Relaxed structures: Pbcn V2C(010) on F-43m BP(110)

2 cells of V2C(010) on 3 of BP(110), with [100] along [001]; the film is strained by +0.5% and −3.9% in the plane and +1.4% along its normal. The learned potential PET-MAD placed the film on the substrate, for up to three pairs of terminations. DFT then relaxed up to 6 Å on each side of the interface, with the rest of the substrate held and the rest of the film rigid, and the same atoms of each slab alone.

The strained slab of Pbcn V2C(010) alone (20 C and 40 V atoms), relaxed in r2SCAN+rVV10:
60
Lattice="0 4.527 0 -9.6031 0 0 0 0 26.88" pbc="T T F"
C -6.358 0.65 6.844
C -1.556 0.65 6.844
V -9.585 1.62 7.01
V -4.783 1.62 7.01
V -7.935 4.213 7.011
V -3.134 4.213 7.011
C -8.759 2.915 8.28
C -3.958 2.915 8.28
V -7.17 1.738 8.402
V -2.368 1.738 8.402
V -5.548 4.091 8.403
V -0.746 4.091 8.403
V -9.569 1.755 9.749
V -4.767 1.755 9.749
C -6.359 2.914 9.823
C -1.557 2.914 9.823
V -7.95 4.074 9.751
V -3.148 4.074 9.751
C -8.759 0.651 11.247
C -3.958 0.651 11.247
V -7.181 1.827 11.314
V -2.379 1.827 11.314
V -5.536 4.002 11.314
V -0.735 4.002 11.314
C -6.359 0.651 12.723
C -1.557 0.651 12.723
V -9.581 1.814 12.665
V -4.779 1.814 12.665
V -7.938 4.015 12.666
V -3.136 4.015 12.666
V -7.199 1.751 14.207
V -2.397 1.751 14.207
C -8.759 2.915 14.162
C -3.958 2.915 14.162
V -5.517 4.079 14.208
V -0.716 4.079 14.208
V -9.594 1.75 15.562
V -4.793 1.75 15.562
C -6.358 2.913 15.621
C -1.556 2.913 15.621
V -7.922 4.078 15.562
V -3.12 4.078 15.562
C -8.757 0.65 17.037
C -3.956 0.65 17.037
V -7.189 1.805 17.103
V -2.387 1.805 17.103
V -5.525 4.025 17.094
V -0.723 4.025 17.094
V -9.572 1.806 18.483
V -4.77 1.806 18.483
V -7.947 4.01 18.475
V -3.146 4.01 18.475
C -6.357 0.641 18.554
C -1.556 0.641 18.554
V -7.167 1.935 19.833
V -2.366 1.935 19.833
V -5.565 3.843 19.823
V -0.763 3.843 19.823
C -8.753 2.915 20.018
C -3.951 2.915 20.018

The interface (42 B, 20 C, 42 P and 40 V atoms), relaxed in r2SCAN+rVV10:
144
Lattice="0 4.527 0 -9.6031 0 0 0 0 50.4" pbc="T T F"
P -6.402 1.087 7.3
P -3.201 1.087 7.3
P 0.001 1.087 7.3
B -8.002 2.029 7.771
B -4.801 2.029 7.771
B -1.599 2.029 7.771
B -6.402 0.004 9.019
B -3.201 0.004 9.019
B 0 0.004 9.019
P -8.002 3.427 9.041
P -4.801 3.427 9.041
P -1.6 3.427 9.041
P -6.401 1.128 10.639
P -3.2 1.128 10.639
P 0.001 1.128 10.639
B -8.002 2.262 10.652
B -4.801 2.262 10.652
B -1.599 2.262 10.652
B -6.402 0 12.245
B -3.201 0 12.245
B 0 0 12.245
P -8.003 3.395 12.245
P -4.802 3.395 12.245
P -1.601 3.395 12.245
P -6.402 1.132 13.846
P -3.201 1.132 13.846
P 0 1.132 13.846
B -8.003 2.264 13.846
B -4.802 2.264 13.846
B -1.601 2.264 13.846
B -6.402 0 15.446
B -3.201 0 15.446
B 0 0 15.446
P -8.003 3.395 15.446
P -4.802 3.395 15.446
P -1.601 3.395 15.446
P -6.402 1.132 17.047
P -3.201 1.132 17.047
P 0 1.132 17.047
B -8.003 2.264 17.047
B -4.802 2.264 17.047
B -1.601 2.264 17.047
B -6.402 0 18.647
B -3.201 0 18.647
B 0 0 18.647
P -8.003 3.395 18.647
P -4.802 3.395 18.647
P -1.601 3.395 18.647
P -6.402 1.132 20.248
P -3.201 1.132 20.248
P 0 1.132 20.248
B -8.003 2.264 20.248
B -4.802 2.264 20.248
B -1.601 2.264 20.248
B -6.402 0 21.848
B -3.201 0 21.848
B 0 0 21.848
P -8.003 3.395 21.848
P -4.802 3.395 21.848
P -1.601 3.395 21.848
P -3.197 1.131 23.448
B -4.801 2.26 23.44
P -9.599 1.131 23.451
P -6.404 1.131 23.462
B -8.001 2.266 23.452
B -1.597 2.264 23.451
P -4.802 3.4 25.025
B -3.193 4.526 25.045
B -9.601 0.003 25.052
P -8 3.389 25.063
P -1.593 3.397 25.055
B -6.403 4.52 25.075
P -3.196 1.137 26.646
B -4.803 2.225 26.572
P -6.391 1.105 26.71
P -0.01 1.147 26.654
B -7.998 2.243 26.663
B -1.603 2.284 26.669
B -9.584 0.01 28.173
P -4.678 3.28 28.151
B -3.226 0.088 28.268
P -8.006 3.374 28.3
P -1.678 3.414 28.306
B -6.417 0.02 28.416
C -6.394 0.719 29.889
V -3.126 1.757 30.038
V -8.054 1.731 30.075
V -4.788 4.189 30.13
C -1.591 0.68 30.248
V -0.071 3.999 30.183
V -5.603 1.922 31.369
V -7.221 3.994 31.422
C -8.784 0.637 31.542
C -4.012 0.777 31.541
V -0.717 1.86 31.513
V -2.505 4.016 31.519
C -6.383 2.96 32.943
V -7.943 1.761 33.015
V -3.191 1.804 33.046
C -1.595 2.952 32.985
V -0.004 4.122 33.048
V -4.836 4.17 33.024
V -5.577 1.8 34.372
V -0.761 1.791 34.388
C -8.781 2.947 34.441
C -4.003 2.976 34.446
V -7.209 4.129 34.37
V -2.42 4.143 34.383
C -6.392 0.7 35.89
C -1.59 0.7 35.89
V -7.952 1.864 35.936
V -3.15 1.864 35.936
V -4.831 4.063 35.934
V -0.03 4.063 35.934
C -8.793 0.7 37.349
C -3.991 0.7 37.349
V -5.551 1.861 37.306
V -0.749 1.861 37.306
V -7.233 4.063 37.302
V -2.432 4.063 37.302
V -7.959 1.799 38.834
V -3.158 1.799 38.834
C -6.392 2.961 38.779
C -1.59 2.961 38.779
V -4.824 4.123 38.835
V -0.022 4.123 38.835
V -5.553 1.785 40.186
V -0.751 1.785 40.186
C -8.793 2.96 40.24
C -3.991 2.96 40.24
V -7.231 4.135 40.187
V -2.429 4.135 40.187
C -6.391 0.695 41.664
C -1.59 0.695 41.664
V -7.938 1.924 41.766
V -3.136 1.924 41.766
V -4.846 3.996 41.764
V -0.044 3.996 41.764
V -5.514 1.803 43.011
V -0.713 1.803 43.011
V -7.267 4.112 43.011
V -2.466 4.112 43.011
C -8.792 0.694 43.163
C -3.99 0.694 43.163

The strained slab of Pbcn V2C(010) alone (20 C and 40 V atoms), relaxed in r2SCAN+rVV10:
60
Lattice="0 4.527 0 -9.6031 0 0 0 0 26.88" pbc="T T F"
C -6.382 0.686 6.941
C -1.58 0.687 6.941
V -7.954 1.754 6.985
V -3.152 1.756 6.986
V -4.809 4.145 6.986
V -0.008 4.146 6.985
V -5.516 1.919 8.249
V -0.714 1.919 8.249
V -7.248 3.982 8.249
V -2.446 3.982 8.249
C -8.782 0.687 8.382
C -3.981 0.687 8.382
C -6.381 2.951 9.791
C -1.58 2.951 9.791
V -7.958 1.781 9.854
V -3.156 1.782 9.853
V -4.805 4.12 9.853
V -0.004 4.12 9.853
V -5.559 1.777 11.195
V -0.757 1.777 11.195
V -7.204 4.125 11.194
V -2.403 4.126 11.194
C -8.782 2.951 11.268
C -3.98 2.951 11.267
C -6.381 0.688 12.709
C -1.58 0.688 12.709
V -7.941 1.852 12.755
V -3.14 1.852 12.755
V -4.821 4.051 12.753
V -0.019 4.051 12.753
V -5.54 1.849 14.125
V -0.738 1.849 14.125
V -7.222 4.051 14.121
V -2.421 4.051 14.121
C -8.782 0.688 14.168
C -3.98 0.688 14.168
C -6.381 2.949 15.597
C -1.58 2.949 15.597
V -7.949 1.787 15.653
V -3.147 1.787 15.653
V -4.813 4.112 15.654
V -0.012 4.112 15.654
V -5.542 1.774 17.004
V -0.741 1.774 17.004
V -7.22 4.123 17.006
V -2.418 4.123 17.006
C -8.783 2.948 17.059
C -3.981 2.948 17.059
C -6.381 0.683 18.483
C -1.579 0.683 18.483
V -7.927 1.912 18.585
V -3.125 1.912 18.585
V -4.835 3.984 18.583
V -0.034 3.984 18.583
V -5.504 1.792 19.83
V -0.702 1.792 19.83
V -7.257 4.1 19.829
V -2.455 4.1 19.829
C -8.781 0.682 19.982
C -3.98 0.682 19.982
